NbVAs2Te2 (C2/c)

NbVAs2Te2 was derived from NbAsTe (Immm; itself a constructed crystal) by replacing 50% of the Nb by V in an ordered pattern.

r2SCAN: meta-GGA DFT (VASP), gave the structure
PBEsol: plane-wave DFT (Quantum ESPRESSO), relaxed for itself
PET-OMat-S: machine-learned potential, relaxed for itself
LDA: plane-wave DFT (VASP), at the r2SCAN geometry

Computing times, on virtual CPUs of a shared AMD EPYC server
Method | k-points | One run
r2SCAN (VASP) | 5×5×5 | not given
r2SCAN (GPAW) | 5×5×5 | 10 min on 8 CPUs
PBEsol (Quantum ESPRESSO) | 5×5×5 | not given
LDA (VASP) | 5×5×5 | not given
MS-PBEl (VASP) | 5×5×5 | not given
HSE06 (VASP) | 3×3×3 | not given
PET-OMat-S | n/a | under 1 s on 1 CPU
PBEsol+DMFT (w2dynamics) | 6×6×6 | not given
One run is the wall time to compute the 12-atom cell from scratch, at fixed geometry with those k-points, plus any analysis of its bands, orbitals and charges, which differs between methods. DMFT's k-points and times are for primitive cells, which can have fewer atoms, and one run covers its bands and all the iterations of its loop.

r2SCAN tends to overstate a metal's moments. The density of states is a broadened average over interpolated bands, and can be 20% or more from the value at the Fermi level itself. Bulk NbVAs2Te2 was computed with parallel spins. At its relaxed geometry under PBEsol, one antiparallel start ends about 75 meV per magnetic atom higher, and no other order was tried. That test may not hold for r2SCAN, which finds much larger moments.

Property | r2SCAN | PBEsol | PET-OMat-S | LDA
Formation energy (eV/atom) | −0.445 | −0.394 | −0.392 | n/a
Spin moment per atom (μB) | 0.27 | 0.20 | n/a | 0.20
Volume per atom (Å³) | 20.81 | 19.74 | 20.19 | n/a
Bulk modulus (GPa) | n/a | n/a | 80 | n/a
Density of states within 0.4 eV of E_F (states/eV per atom) | 0.43 | 0.70 | n/a | 0.72

It has no band gap in r2SCAN, and the states at the Fermi level are mainly V d and Nb d. Dynamical mean-field theory (PBEsol+DMFT in w2dynamics; U = 3 eV and J = 0.48 eV on Nb d; U = 4.9 eV and J = 0.64 eV on V d; a static U of 2 eV on As p and 2 eV on Te p) describes the paramagnet at 600 K. Such results depend on U and J, and some true Mott insulators stay metals. The paramagnet is a metal whose quasiparticles are damped, so its mass enhancement is rough. It has a mass enhancement of 2.1 and unscreened d moments of up to 1.3 μB.

At 0 K, PET-OMat-S finds no imaginary vibration in a supercell of 48 atoms. Its r2SCAN energy of mixing from NbAsTe and VAsTe in the Immm structure is −17 meV/atom.

The crystal is monoclinic, C2/c (No. 15), with a = 6.505 Å, b = 12.700 Å, c = 6.508 Å, β = 111.7°. Its sites are As 8f (0.131, 0.7499, 0.119); V 4e (0, 0.1265, 1/4); Nb 4e (0, 0.3664, 1/4); Te 8f (0.252, 0.4583, 0.003).